Relaxed structures from a DFT study of an adlayer of Cp on Al-terminated θ-CuAl2(001)

They can include metastable forms and reference structures, such as a clean host or a free molecule. Learned potentials proposed many of the starting structures, and made any amorphous part.

A slab (Al64C20Cu24H20), relaxed in rev-vdW-DF2 with the first 48 atoms held:
128
Lattice="12.0884 0 0 0 12.0884 0 0 0 25" pbc="T T F"
Al 3.979 0.957 6
Al 10.023 0.957 6
Al 0.957 2.065 6
Al 7.001 2.065 6
Al 5.088 3.979 6
Al 11.132 3.979 6
Al 2.065 5.088 6
Al 8.11 5.088 6
Al 3.979 7.001 6
Al 10.023 7.001 6
Al 0.957 8.11 6
Al 7.001 8.11 6
Al 5.088 10.023 6
Al 11.132 10.023 6
Al 2.065 11.132 6
Al 8.11 11.132 6
Cu 0 0 7.218
Cu 6.044 0 7.218
Cu 3.022 3.022 7.218
Cu 9.066 3.022 7.218
Cu 0 6.044 7.218
Cu 6.044 6.044 7.218
Cu 3.022 9.066 7.218
Cu 9.066 9.066 7.218
Al 2.065 0.957 8.435
Al 8.11 0.957 8.435
Al 5.088 2.065 8.435
Al 11.132 2.065 8.435
Al 0.957 3.979 8.435
Al 7.001 3.979 8.435
Al 3.979 5.088 8.435
Al 10.023 5.088 8.435
Al 2.065 7.001 8.435
Al 8.11 7.001 8.435
Al 5.088 8.11 8.435
Al 11.132 8.11 8.435
Al 0.957 10.023 8.435
Al 7.001 10.023 8.435
Al 3.979 11.132 8.435
Al 10.023 11.132 8.435
Cu 0 0 9.653
Cu 6.044 0 9.653
Cu 3.022 3.022 9.653
Cu 9.066 3.022 9.653
Cu 0 6.044 9.653
Cu 6.044 6.044 9.653
Cu 3.022 9.066 9.653
Cu 9.066 9.066 9.653
Al 3.962 0.973 10.794
Al 10.003 0.972 10.791
Al 2.052 5.11 10.78
Al 8.098 5.113 10.78
Al 3.959 7.016 10.791
Al 10.006 7.017 10.794
Al 2.054 11.157 10.78
Al 8.096 11.154 10.78
Al 0.937 2.073 10.922
Al 6.979 2.071 10.922
Al 5.097 3.949 10.878
Al 11.141 3.948 10.879
Al 0.935 8.115 10.922
Al 6.981 8.117 10.922
Al 5.097 9.992 10.879
Al 11.142 9.993 10.878
Cu 5.987 0.013 12.078
Cu 12.031 0.018 12.075
Cu 2.995 3.007 12.148
Cu 9.035 3.007 12.145
Cu 5.987 6.062 12.075
Cu 12.031 6.057 12.078
Cu 2.99 9.051 12.145
Cu 9.039 9.051 12.148
Al 3.782 5.233 13.009
Al 9.823 5.225 13.011
Al 3.779 11.27 13.011
Al 9.826 11.277 13.009
Al 1.08 4.193 13.212
Al 7.106 4.182 13.199
Al 1.062 10.226 13.198
Al 7.124 10.237 13.211
Al 1.866 1.056 13.439
Al 7.91 1.06 13.442
Al 4.74 1.761 13.391
Al 10.792 1.776 13.381
Al 1.866 7.104 13.442
Al 7.911 7.1 13.439
Al 4.747 7.82 13.381
Al 10.784 7.804 13.391
C 5.773 2.298 15.049
C 11.822 2.305 15.044
C 5.778 8.349 15.044
C 11.817 8.342 15.049
C 0.353 3.721 15.076
C 6.376 3.721 15.066
C 0.332 9.765 15.066
C 6.397 9.765 15.076
C 0.978 1.422 15.278
C 7.03 1.432 15.283
H 5.662 4.526 15.305
H 11.735 4.531 15.323
C 0.986 7.477 15.284
C 7.022 7.467 15.278
H 5.69 10.575 15.323
H 11.705 10.569 15.304
H 0.767 0.425 15.691
H 6.834 0.435 15.705
H 0.79 6.48 15.706
H 6.812 6.469 15.691
H 5.095 2.201 15.926
H 11.138 2.209 15.917
C 7.566 3.606 15.942
H 11.139 8.245 15.927
H 5.093 8.253 15.917
C 1.521 9.651 15.942
C 1.54 3.584 15.954
C 7.583 9.629 15.953
C 1.891 2.275 16.065
C 7.935 2.302 16.061
C 1.891 8.347 16.061
C 7.936 8.32 16.064
H 8.116 4.46 16.345
H 2.071 10.505 16.344
H 2.1 4.427 16.364
H 8.144 10.472 16.363
H 2.771 1.902 16.594
H 8.821 1.945 16.591
H 8.816 7.948 16.594
H 2.777 7.991 16.59

A slab (Al64C25Cu24H25), relaxed in rev-vdW-DF2 with the first 48 atoms held:
138
Lattice="12.0884 0 0 0 12.0884 0 0 0 25" pbc="T T F"
Al 3.979 0.957 6
Al 10.023 0.957 6
Al 0.957 2.065 6
Al 7.001 2.065 6
Al 5.088 3.979 6
Al 11.132 3.979 6
Al 2.065 5.088 6
Al 8.11 5.088 6
Al 3.979 7.001 6
Al 10.023 7.001 6
Al 0.957 8.11 6
Al 7.001 8.11 6
Al 5.088 10.023 6
Al 11.132 10.023 6
Al 2.065 11.132 6
Al 8.11 11.132 6
Cu 0 0 7.218
Cu 6.044 0 7.218
Cu 3.022 3.022 7.218
Cu 9.066 3.022 7.218
Cu 0 6.044 7.218
Cu 6.044 6.044 7.218
Cu 3.022 9.066 7.218
Cu 9.066 9.066 7.218
Al 2.065 0.957 8.435
Al 8.11 0.957 8.435
Al 5.088 2.065 8.435
Al 11.132 2.065 8.435
Al 0.957 3.979 8.435
Al 7.001 3.979 8.435
Al 3.979 5.088 8.435
Al 10.023 5.088 8.435
Al 2.065 7.001 8.435
Al 8.11 7.001 8.435
Al 5.088 8.11 8.435
Al 11.132 8.11 8.435
Al 0.957 10.023 8.435
Al 7.001 10.023 8.435
Al 3.979 11.132 8.435
Al 10.023 11.132 8.435
Cu 0 0 9.653
Cu 6.044 0 9.653
Cu 3.022 3.022 9.653
Cu 9.066 3.022 9.653
Cu 0 6.044 9.653
Cu 6.044 6.044 9.653
Cu 3.022 9.066 9.653
Cu 9.066 9.066 9.653
Al 3.963 0.952 10.831
Al 9.986 0.955 10.839
Al 6.999 2.082 10.781
Al 5.106 3.98 10.829
Al 11.172 3.969 10.828
Al 2.092 5.133 10.757
Al 9.983 6.972 10.844
Al 6.971 8.143 10.776
Al 11.16 10.008 10.818
Al 2.074 11.131 10.821
Al 0.973 2.06 10.891
Al 8.078 5.103 10.926
Al 3.991 7.065 10.862
Al 1.002 8.124 10.918
Al 5.094 10.036 10.852
Al 8.075 11.127 10.886
Cu 6.073 0.032 12.123
Cu 3.001 3.064 12.125
Cu 9.084 3.079 12.13
Cu 0.014 6.095 12.079
Cu 5.99 6.088 12.089
Cu 9.028 9.079 12.069
Cu 12.083 12.086 12.089
Cu 3.072 9.044 12.197
Al 11.112 8.228 13.03
Al 11.207 2.135 13.093
Al 5.095 2.2 13.102
Al 3.88 5.293 13.051
Al 4.019 11.228 13.141
Al 9.925 11.226 13.052
Al 10.145 5.07 13.174
Al 7.806 7.321 13.27
Al 6.934 10.043 13.339
Al 2.083 1.067 13.353
Al 7.687 1.473 13.37
Al 7.015 4.16 13.387
Al 1.357 4.484 13.377
Al 1.39 10.452 13.395
Al 1.894 7.223 13.517
Al 5.026 7.986 13.591
C 0.019 2.445 14.916
C 11.843 8.616 14.869
C 9.046 11.525 14.89
C 8.311 6.326 14.952
C 9.712 5.691 15.09
C 0.423 9.987 15.124
C 8.427 0.816 15.159
C 1.164 1.446 15.169
C 0.704 3.803 15.191
C 7.392 5.112 15.18
C 7.878 10.567 15.162
C 0.88 7.646 15.308
H 11.802 10.816 15.269
H 10.507 6.39 15.38
H 0.84 0.456 15.512
H 9.115 1.611 15.48
H 6.374 5.353 15.511
H 8.174 9.569 15.52
H 0.036 4.596 15.553
H 0.524 6.649 15.613
H 10.987 8.52 15.582
H 3.899 8.603 15.614
H 9.855 11.336 15.63
H 11.302 2.28 15.667
H 3.143 6.035 15.714
C 4.62 7.765 15.66
H 8.165 7.039 15.796
C 7.24 0.564 15.987
C 2.112 2.152 16.048
C 9.494 4.554 16.014
C 6.927 11.326 15.983
C 1.854 3.486 16.062
C 8.174 4.235 16.065
C 4.057 6.477 16.102
C 1.329 9.728 16.266
C 1.573 8.4 16.379
H 6.641 1.347 16.456
H 10.289 4.023 16.538
H 6.044 10.902 16.463
H 2.94 1.663 16.566
H 7.749 3.412 16.642
H 2.443 4.235 16.591
C 5.752 7.986 16.576
H 6.391 8.862 16.58
H 1.773 10.511 16.885
C 4.817 5.976 17.13
H 2.224 7.94 17.122
C 5.866 6.917 17.428
H 4.66 5.024 17.639
H 6.632 6.786 18.191

A slab (Al64C25Cu24H25), relaxed in rev-vdW-DF2 with the first 48 atoms held:
138
Lattice="12.0884 0 0 0 12.0884 0 0 0 25" pbc="T T F"
Al 3.979 0.957 6
Al 10.023 0.957 6
Al 0.957 2.065 6
Al 7.001 2.065 6
Al 5.088 3.979 6
Al 11.132 3.979 6
Al 2.065 5.088 6
Al 8.11 5.088 6
Al 3.979 7.001 6
Al 10.023 7.001 6
Al 0.957 8.11 6
Al 7.001 8.11 6
Al 5.088 10.023 6
Al 11.132 10.023 6
Al 2.065 11.132 6
Al 8.11 11.132 6
Cu 0 0 7.218
Cu 6.044 0 7.218
Cu 3.022 3.022 7.218
Cu 9.066 3.022 7.218
Cu 0 6.044 7.218
Cu 6.044 6.044 7.218
Cu 3.022 9.066 7.218
Cu 9.066 9.066 7.218
Al 2.065 0.957 8.435
Al 8.11 0.957 8.435
Al 5.088 2.065 8.435
Al 11.132 2.065 8.435
Al 0.957 3.979 8.435
Al 7.001 3.979 8.435
Al 3.979 5.088 8.435
Al 10.023 5.088 8.435
Al 2.065 7.001 8.435
Al 8.11 7.001 8.435
Al 5.088 8.11 8.435
Al 11.132 8.11 8.435
Al 0.957 10.023 8.435
Al 7.001 10.023 8.435
Al 3.979 11.132 8.435
Al 10.023 11.132 8.435
Cu 0 0 9.653
Cu 6.044 0 9.653
Cu 3.022 3.022 9.653
Cu 9.066 3.022 9.653
Cu 0 6.044 9.653
Cu 6.044 6.044 9.653
Cu 3.022 9.066 9.653
Cu 9.066 9.066 9.653
Al 3.955 0.941 10.832
Al 9.971 0.93 10.84
Al 0.974 2.077 10.831
Al 6.992 2.09 10.771
Al 5.104 4.004 10.809
Al 11.148 3.994 10.772
Al 2.096 5.144 10.772
Al 8.089 5.125 10.822
Al 9.991 6.99 10.77
Al 6.986 8.125 10.839
Al 11.171 9.994 10.846
Al 2.063 11.115 10.8
Al 4.005 7.087 10.901
Al 0.985 8.107 10.94
Al 5.105 10.018 10.862
Al 8.046 11.099 10.925
Cu 0.018 0.04 12.136
Cu 3.04 3.038 12.111
Cu 9.068 3.094 12.087
Cu 0.008 6.049 12.114
Cu 6.019 6.081 12.141
Cu 9.015 9.051 12.105
Cu 6.061 0.079 12.163
Cu 3.022 9.068 12.164
Al 11.24 2.27 12.948
Al 3.781 5.284 13.008
Al 9.958 11.196 13.027
Al 5.191 2.356 13.065
Al 9.984 5.217 13.057
Al 11.041 8.12 13.098
Al 3.974 11.246 13.09
Al 1.099 4.071 13.264
Al 8.023 7.096 13.316
Al 2.018 1.159 13.41
Al 7.718 1.51 13.388
Al 7.231 4.302 13.406
Al 5.101 8.094 13.437
Al 6.994 10.119 13.441
Al 1.413 10.496 13.431
Al 1.854 7.108 13.5
C 11.86 8.609 14.876
C 9.162 11.537 14.855
H 3.421 8.185 15.045
C 8.618 0.871 15.101
C 0.486 9.955 15.157
C 7.96 10.643 15.235
H 9.406 1.613 15.312
C 0.851 7.584 15.295
C 4.428 7.934 15.418
H 11.885 10.793 15.351
C 1.821 1.638 15.525
C 7.455 5.109 15.524
H 0.443 6.594 15.563
C 7.681 6.551 15.573
H 11.031 8.553 15.614
H 8.239 9.645 15.609
H 9.977 11.353 15.592
C 1.258 2.97 15.702
H 6.475 4.679 15.747
H 6.891 7.292 15.702
H 1.247 0.743 15.792
C 3.232 1.771 15.832
H 0.194 3.186 15.782
H 4.186 5.724 15.839
H 3.947 0.949 15.86
C 8.694 4.494 15.874
H 8.86 3.423 15.971
C 2.297 3.852 16.015
C 9.023 6.747 15.954
C 7.569 0.688 16.127
C 3.515 3.109 16.073
C 9.662 5.492 16.076
H 9.483 7.717 16.128
H 4.921 10.035 16.073
H 2.187 4.914 16.229
C 4.51 6.699 16.198
C 7.199 11.472 16.194
H 4.5 3.517 16.299
H 10.704 5.329 16.349
C 4.939 8.974 16.315
C 1.39 9.627 16.284
C 1.577 8.287 16.376
H 7.108 1.504 16.689
H 1.888 10.374 16.906
H 6.426 11.087 16.856
H 2.239 7.795 17.091
C 5.073 6.977 17.419
C 5.347 8.394 17.49
H 5.307 6.254 18.2
H 5.792 8.905 18.344

A slab (Al64C25Cu24H25), relaxed in rev-vdW-DF2 with the first 48 atoms held:
138
Lattice="12.0884 0 0 0 12.0884 0 0 0 25" pbc="T T F"
Al 3.979 0.957 6
Al 10.023 0.957 6
Al 0.957 2.065 6
Al 7.001 2.065 6
Al 5.088 3.979 6
Al 11.132 3.979 6
Al 2.065 5.088 6
Al 8.11 5.088 6
Al 3.979 7.001 6
Al 10.023 7.001 6
Al 0.957 8.11 6
Al 7.001 8.11 6
Al 5.088 10.023 6
Al 11.132 10.023 6
Al 2.065 11.132 6
Al 8.11 11.132 6
Cu 0 0 7.218
Cu 6.044 0 7.218
Cu 3.022 3.022 7.218
Cu 9.066 3.022 7.218
Cu 0 6.044 7.218
Cu 6.044 6.044 7.218
Cu 3.022 9.066 7.218
Cu 9.066 9.066 7.218
Al 2.065 0.957 8.435
Al 8.11 0.957 8.435
Al 5.088 2.065 8.435
Al 11.132 2.065 8.435
Al 0.957 3.979 8.435
Al 7.001 3.979 8.435
Al 3.979 5.088 8.435
Al 10.023 5.088 8.435
Al 2.065 7.001 8.435
Al 8.11 7.001 8.435
Al 5.088 8.11 8.435
Al 11.132 8.11 8.435
Al 0.957 10.023 8.435
Al 7.001 10.023 8.435
Al 3.979 11.132 8.435
Al 10.023 11.132 8.435
Cu 0 0 9.653
Cu 6.044 0 9.653
Cu 3.022 3.022 9.653
Cu 9.066 3.022 9.653
Cu 0 6.044 9.653
Cu 6.044 6.044 9.653
Cu 3.022 9.066 9.653
Cu 9.066 9.066 9.653
Al 10.013 0.923 10.793
Al 11.175 3.926 10.848
Al 5.114 3.97 10.792
Al 2.128 5.143 10.831
Al 9.972 6.961 10.838
Al 6.977 8.119 10.796
Al 0.914 8.171 10.828
Al 2.066 11.143 10.8
Al 3.969 0.948 10.867
Al 1.002 2.042 10.93
Al 7.01 2.059 10.873
Al 8.087 5.057 10.916
Al 4.011 7.053 10.924
Al 5.089 10.041 10.93
Al 11.098 10.052 10.904
Al 8.087 11.131 10.937
Cu 0.027 0.009 12.044
Cu 6.026 0.03 12.044
Cu 6.048 6.047 12.047
Cu 3.05 3.009 12.148
Cu 0.006 6.057 12.078
Cu 9.037 9.078 12.149
Cu 9.041 2.997 12.15
Cu 3.035 9.111 12.158
Al 1.078 4.08 13.149
Al 10.074 5.025 13.129
Al 11.064 8.075 13.134
Al 5.152 2.066 13.227
Al 1.983 7.127 13.157
Al 8.039 0.947 13.34
Al 10.895 1.8 13.277
Al 4.284 4.83 13.321
Al 10.09 11.144 13.287
Al 2.016 1.003 13.412
Al 7.029 4.056 13.364
Al 7.767 7.308 13.36
Al 5.077 8.059 13.357
Al 7 10.085 13.396
Al 1.288 10.405 13.387
Al 4.059 11.166 13.378
C 11.94 2.263 14.959
C 3.828 5.919 14.985
C 8.224 6.189 15.003
C 0.109 9.969 15.002
C 0.481 3.677 15.064
C 9.653 5.595 15.065
C 2.425 6.573 15.083
C 11.577 8.551 15.077
C 6.659 11.112 15.145
C 7.251 0.453 15.238
C 7.374 4.91 15.225
C 4.735 7.153 15.213
C 10.932 10.846 15.174
C 5.125 11.305 15.199
C 1.091 1.379 15.252
H 11.867 4.489 15.284
H 10.448 6.306 15.32
H 1.61 5.895 15.361
H 0.175 7.755 15.389
C 4.925 0.627 15.542
H 11.106 11.865 15.542
H 0.864 0.368 15.614
C 6.112 1.321 15.564
H 6.361 5.087 15.613
H 5.749 6.935 15.569
H 3.962 1.067 15.795
H 11.221 2.142 15.806
H 4.574 10.601 15.839
H 8.12 0.569 15.904
H 6.196 2.362 15.876
H 3.951 5.227 15.854
H 8.084 6.854 15.89
C 10.39 8.723 15.95
H 0.753 10.114 15.903
C 9.521 4.458 16.007
C 2.624 7.708 16.017
C 10.035 10.03 16.005
H 7.01 10.476 15.978
C 1.548 3.51 16.078
C 8.226 4.077 16.098
C 3.942 8.016 16.101
C 1.87 2.2 16.199
H 9.86 7.912 16.446
H 10.349 3.98 16.529
H 1.824 8.232 16.539
H 2.01 4.323 16.637
H 9.178 10.428 16.551
H 7.869 3.252 16.715
H 4.367 8.807 16.721
H 2.598 1.807 16.91

A slab (Al64C25Cu24H25), relaxed in rev-vdW-DF2 with the first 48 atoms held:
138
Lattice="12.0884 0 0 0 12.0884 0 0 0 25" pbc="T T F"
Al 3.979 0.957 6
Al 10.023 0.957 6
Al 0.957 2.065 6
Al 7.001 2.065 6
Al 5.088 3.979 6
Al 11.132 3.979 6
Al 2.065 5.088 6
Al 8.11 5.088 6
Al 3.979 7.001 6
Al 10.023 7.001 6
Al 0.957 8.11 6
Al 7.001 8.11 6
Al 5.088 10.023 6
Al 11.132 10.023 6
Al 2.065 11.132 6
Al 8.11 11.132 6
Cu 0 0 7.218
Cu 6.044 0 7.218
Cu 3.022 3.022 7.218
Cu 9.066 3.022 7.218
Cu 0 6.044 7.218
Cu 6.044 6.044 7.218
Cu 3.022 9.066 7.218
Cu 9.066 9.066 7.218
Al 2.065 0.957 8.435
Al 8.11 0.957 8.435
Al 5.088 2.065 8.435
Al 11.132 2.065 8.435
Al 0.957 3.979 8.435
Al 7.001 3.979 8.435
Al 3.979 5.088 8.435
Al 10.023 5.088 8.435
Al 2.065 7.001 8.435
Al 8.11 7.001 8.435
Al 5.088 8.11 8.435
Al 11.132 8.11 8.435
Al 0.957 10.023 8.435
Al 7.001 10.023 8.435
Al 3.979 11.132 8.435
Al 10.023 11.132 8.435
Cu 0 0 9.653
Cu 6.044 0 9.653
Cu 3.022 3.022 9.653
Cu 9.066 3.022 9.653
Cu 0 6.044 9.653
Cu 6.044 6.044 9.653
Cu 3.022 9.066 9.653
Cu 9.066 9.066 9.653
Al 8.122 11.173 10.747
Al 3.923 0.961 10.774
Al 10.02 0.973 10.786
Al 2.094 5.139 10.809
Al 8.081 5.096 10.789
Al 3.997 7.037 10.839
Al 9.996 6.992 10.76
Al 2.039 11.117 10.796
Al 0.957 2.078 10.918
Al 6.962 2.107 10.889
Al 11.144 3.947 10.857
Al 5.05 4.019 10.941
Al 6.97 8.096 10.928
Al 5.099 9.994 10.872
Al 11.173 9.979 10.866
Al 0.982 8.093 10.953
Cu 6.001 0.033 12.043
Cu 12.062 0.011 12.11
Cu 9.033 3.018 12.117
Cu 3.019 3.088 12.133
Cu 12.075 6.052 12.078
Cu 9.03 9.05 12.103
Cu 5.973 6.022 12.151
Cu 3.025 9.047 12.171
Al 9.899 5.273 13.002
Al 9.854 11.212 12.991
Al 3.835 11.321 13.002
Al 0.956 4.087 13.146
Al 7.115 10.236 13.131
Al 4.967 1.995 13.173
Al 10.907 7.952 13.224
Al 7.327 4.332 13.332
Al 1.237 10.346 13.335
Al 7.957 1.014 13.372
Al 1.923 1.086 13.387
Al 10.715 1.688 13.365
Al 7.959 7.146 13.436
Al 4.739 7.746 13.449
Al 1.929 7.057 13.494
Al 3.82 4.989 13.728
C 5.941 2.369 14.918
C 0.547 3.193 14.919
C 5.85 8.435 15.029
C 11.81 8.415 14.955
C 6.437 9.857 15.008
C 11.273 2.505 15.143
C 6.643 3.72 15.147
C 0.378 9.803 15.114
C 7.058 1.359 15.214
C 1.53 2.033 15.172
H 5.71 10.654 15.234
C 0.891 7.466 15.287
C 7.115 7.585 15.276
H 11.772 10.633 15.325
H 10.445 3.178 15.41
H 6.718 0.37 15.548
H 2.539 2.343 15.46
H 5.988 4.54 15.472
H 0.585 6.463 15.628
H 5.147 2.274 15.689
H 0.665 3.953 15.727
H 2.412 4.833 15.711
H 6.927 6.597 15.72
H 11.038 8.319 15.753
C 3.492 4.774 15.913
H 4.002 6.969 15.878
H 5.208 8.383 15.935
C 7.63 9.777 15.883
C 8.015 8.479 16.027
C 0.818 1.149 16.11
C 11.573 1.409 16.093
C 7.986 2.075 16.101
C 7.762 3.416 16.052
C 1.443 9.578 16.113
C 1.717 8.251 16.225
C 4.162 6.004 16.34
H 8.165 10.645 16.277
H 10.817 0.835 16.631
H 8.352 4.18 16.564
H 8.904 8.143 16.564
H 1.979 10.371 16.635
H 1.293 0.351 16.682
H 8.777 1.59 16.673
C 3.9 3.784 16.914
H 2.466 7.822 16.888
H 3.507 2.775 17.011
C 4.977 5.74 17.415
C 4.796 4.363 17.783
H 5.637 6.453 17.91
H 5.29 3.861 18.614

A slab (Al64C30Cu24H30), relaxed in rev-vdW-DF2 with the first 48 atoms held:
148
Lattice="12.0884 0 0 0 12.0884 0 0 0 25" pbc="T T F"
Al 3.979 0.957 6
Al 10.023 0.957 6
Al 0.957 2.065 6
Al 7.001 2.065 6
Al 5.088 3.979 6
Al 11.132 3.979 6
Al 2.065 5.088 6
Al 8.11 5.088 6
Al 3.979 7.001 6
Al 10.023 7.001 6
Al 0.957 8.11 6
Al 7.001 8.11 6
Al 5.088 10.023 6
Al 11.132 10.023 6
Al 2.065 11.132 6
Al 8.11 11.132 6
Cu 0 0 7.218
Cu 6.044 0 7.218
Cu 3.022 3.022 7.218
Cu 9.066 3.022 7.218
Cu 0 6.044 7.218
Cu 6.044 6.044 7.218
Cu 3.022 9.066 7.218
Cu 9.066 9.066 7.218
Al 2.065 0.957 8.435
Al 8.11 0.957 8.435
Al 5.088 2.065 8.435
Al 11.132 2.065 8.435
Al 0.957 3.979 8.435
Al 7.001 3.979 8.435
Al 3.979 5.088 8.435
Al 10.023 5.088 8.435
Al 2.065 7.001 8.435
Al 8.11 7.001 8.435
Al 5.088 8.11 8.435
Al 11.132 8.11 8.435
Al 0.957 10.023 8.435
Al 7.001 10.023 8.435
Al 3.979 11.132 8.435
Al 10.023 11.132 8.435
Cu 0 0 9.653
Cu 6.044 0 9.653
Cu 3.022 3.022 9.653
Cu 9.066 3.022 9.653
Cu 0 6.044 9.653
Cu 6.044 6.044 9.653
Cu 3.022 9.066 9.653
Cu 9.066 9.066 9.653
Al 9.964 0.927 10.745
Al 2.09 5.121 10.741
Al 5.133 3.954 10.835
Al 9.963 6.958 10.824
Al 3.981 7.051 10.84
Al 6.959 8.164 10.76
Al 11.186 9.988 10.829
Al 5.078 10.065 10.835
Al 2.137 11.151 10.787
Al 4.079 1.013 10.894
Al 7.011 2.028 10.866
Al 0.928 2.119 10.855
Al 11.128 3.97 10.858
Al 8.042 5.087 10.942
Al 8.047 11.11 10.899
Al 1.019 8.096 10.96
Cu 0.028 0.029 12.057
Cu 8.976 3.044 12.148
Cu 3.022 3.08 12.072
Cu 0.015 6.038 12.078
Cu 5.986 6.144 12.081
Cu 9.018 9.096 12.072
Cu 6.079 0.003 12.215
Cu 3.095 9.036 12.212
Al 2.269 0.814 12.895
Al 9.965 11.296 12.923
Al 3.926 5.275 13.039
Al 11.069 8.138 13.007
Al 11.007 2.067 13.075
Al 10.028 5.1 13.105
Al 1.154 10.225 13.25
Al 7.832 7.314 13.255
Al 6.89 4.122 13.374
Al 1.467 4.479 13.38
Al 4.963 2.147 13.452
Al 1.895 7.182 13.523
Al 4.536 10.641 13.485
Al 7.606 1.456 13.57
Al 5.057 7.93 13.647
Al 7.194 10.084 13.608
H 0.741 1.907 14.117
C 2.899 0.528 14.806
C 0.032 2.445 14.81
H 11.838 4.657 14.838
C 11.787 8.523 14.849
C 9.351 11.611 14.802
C 8.28 6.304 14.95
C 0.476 3.859 15.097
C 9.652 5.615 15.088
C 0.374 9.891 15.115
C 8.649 0.83 15.227
C 3.843 1.687 15.169
C 7.311 5.135 15.151
H 11.761 10.725 15.235
C 3.703 11.37 15.208
C 0.827 7.556 15.293
C 8.369 10.524 15.294
H 9.337 1.679 15.373
H 3.342 2.643 15.396
H 10.467 6.273 15.416
H 10.256 11.542 15.445
H 1.992 0.578 15.452
H 6.301 5.404 15.482
H 8.847 9.546 15.475
H 3.087 10.515 15.521
H 0.468 6.552 15.565
H 3.71 8.4 15.587
H 10.929 8.424 15.559
C 4.523 7.657 15.678
H 8.154 7.026 15.788
C 9.388 4.433 15.932
H 3.248 5.779 15.895
C 8.051 4.176 15.976
C 0.116 1.754 16.076
H 12.026 0.687 16.212
C 4.708 1.129 16.218
C 4.107 6.359 16.233
C 4.638 11.859 16.233
C 1.209 9.622 16.306
H 10.16 3.823 16.402
C 1.457 8.293 16.414
H 6.174 9.017 16.429
C 7.929 0.418 16.451
H 7.589 3.334 16.493
C 0.775 3.89 16.508
C 5.638 8.078 16.54
C 7.784 11.159 16.493
H 5.357 1.736 16.85
H 5.22 11.203 16.875
H 1.577 10.392 16.987
C 0.552 2.634 17.074
H 1.024 4.795 17.064
H 7.539 1.112 17.196
H 2.066 7.824 17.189
C 4.934 6.034 17.28
H 7.288 10.612 17.296
C 5.89 7.097 17.466
H 4.891 5.117 17.869
H 0.7 2.376 18.121
H 6.686 7.105 18.21

A slab (Al64C30Cu24H30), relaxed in rev-vdW-DF2 with the first 48 atoms held:
148
Lattice="12.0884 0 0 0 12.0884 0 0 0 25" pbc="T T F"
Al 3.979 0.957 6
Al 10.023 0.957 6
Al 0.957 2.065 6
Al 7.001 2.065 6
Al 5.088 3.979 6
Al 11.132 3.979 6
Al 2.065 5.088 6
Al 8.11 5.088 6
Al 3.979 7.001 6
Al 10.023 7.001 6
Al 0.957 8.11 6
Al 7.001 8.11 6
Al 5.088 10.023 6
Al 11.132 10.023 6
Al 2.065 11.132 6
Al 8.11 11.132 6
Cu 0 0 7.218
Cu 6.044 0 7.218
Cu 3.022 3.022 7.218
Cu 9.066 3.022 7.218
Cu 0 6.044 7.218
Cu 6.044 6.044 7.218
Cu 3.022 9.066 7.218
Cu 9.066 9.066 7.218
Al 2.065 0.957 8.435
Al 8.11 0.957 8.435
Al 5.088 2.065 8.435
Al 11.132 2.065 8.435
Al 0.957 3.979 8.435
Al 7.001 3.979 8.435
Al 3.979 5.088 8.435
Al 10.023 5.088 8.435
Al 2.065 7.001 8.435
Al 8.11 7.001 8.435
Al 5.088 8.11 8.435
Al 11.132 8.11 8.435
Al 0.957 10.023 8.435
Al 7.001 10.023 8.435
Al 3.979 11.132 8.435
Al 10.023 11.132 8.435
Cu 0 0 9.653
Cu 6.044 0 9.653
Cu 3.022 3.022 9.653
Cu 9.066 3.022 9.653
Cu 0 6.044 9.653
Cu 6.044 6.044 9.653
Cu 3.022 9.066 9.653
Cu 9.066 9.066 9.653
Al 9.981 0.944 10.719
Al 0.943 2.101 10.806
Al 7.003 2.062 10.849
Al 11.132 3.964 10.844
Al 2.085 5.106 10.762
Al 9.956 6.949 10.832
Al 3.96 7.048 10.848
Al 6.973 8.133 10.768
Al 5.091 10.038 10.791
Al 11.177 9.995 10.845
Al 8.092 11.133 10.823
Al 2.134 11.186 10.8
Al 5.104 3.964 10.876
Al 4.014 0.983 10.962
Al 8.035 5.088 10.957
Al 1.024 8.104 10.962
Cu -0.001 0.029 12.034
Cu 9.002 3.059 12.144
Cu 0.008 6.031 12.073
Cu 5.958 6.134 12.102
Cu 9.026 9.099 12.111
Cu 6.093 12.067 12.116
Cu 3.01 2.997 12.167
Cu 3.115 9.08 12.243
Al 3.859 5.264 13.045
Al 11.088 8.123 13.011
Al 9.926 11.317 12.952
Al 10.907 1.95 13.149
Al 10.07 5.075 13.149
Al 1.195 10.3 13.209
Al 1.667 1.259 13.345
Al 5.182 2.011 13.303
Al 7.757 7.366 13.31
Al 8.025 1.075 13.384
Al 6.917 4.05 13.367
Al 1.334 4.405 13.38
Al 7.175 10.183 13.443
Al 4.437 10.832 13.432
Al 1.887 7.17 13.518
Al 5.021 7.969 13.658
C 11.803 8.528 14.84
H 3.611 1.988 14.937
C 11.899 2.434 14.861
C 8.225 6.278 14.945
C 0.349 9.924 15.03
C 0.497 3.795 15.131
C 7.305 5.059 15.144
C 9.625 5.647 15.085
H 11.697 10.734 15.115
H 2.832 11.671 15.059
C 4.294 1.207 15.303
C 0.906 1.433 15.278
C 0.871 7.607 15.301
C 3.898 11.861 15.272
H 11.886 4.608 15.363
H 10.415 6.346 15.394
H 0.533 0.437 15.546
C 7.759 0.456 15.536
H 6.286 5.297 15.475
C 7.531 11.093 15.472
H 6.937 1.167 15.639
H 11.059 2.331 15.582
H 0.545 6.608 15.636
H 10.961 8.439 15.569
H 3.815 8.47 15.645
C 4.58 7.674 15.713
H 6.531 10.712 15.702
H 3.158 5.899 15.802
H 8.065 6.962 15.81
C 8.081 4.173 16.026
C 9.4 4.501 15.998
C 8.705 10.484 16.014
C 9.02 0.647 16.148
H 8.861 9.409 16.122
C 1.451 3.491 16.225
C 4.053 6.383 16.186
C 1.237 9.735 16.199
C 1.659 2.154 16.322
H 9.456 1.617 16.376
C 1.523 8.418 16.357
C 9.614 11.484 16.388
C 4.962 1.425 16.523
H 10.191 3.983 16.539
C 4.377 11.315 16.529
H 7.654 3.341 16.592
C 5.7 7.957 16.625
H 6.317 8.854 16.604
H 1.938 4.253 16.837
H 4.251 10.28 16.846
H 1.634 10.546 16.812
H 10.594 11.317 16.831
H 5.334 2.395 16.861
H 2.321 1.669 17.039
H 2.166 8 17.133
C 4.825 5.935 17.23
C 5.029 0.216 17.251
C 5.849 6.912 17.501
H 4.689 4.997 17.769
H 5.53 0.078 18.209
H 6.623 6.819 18.263
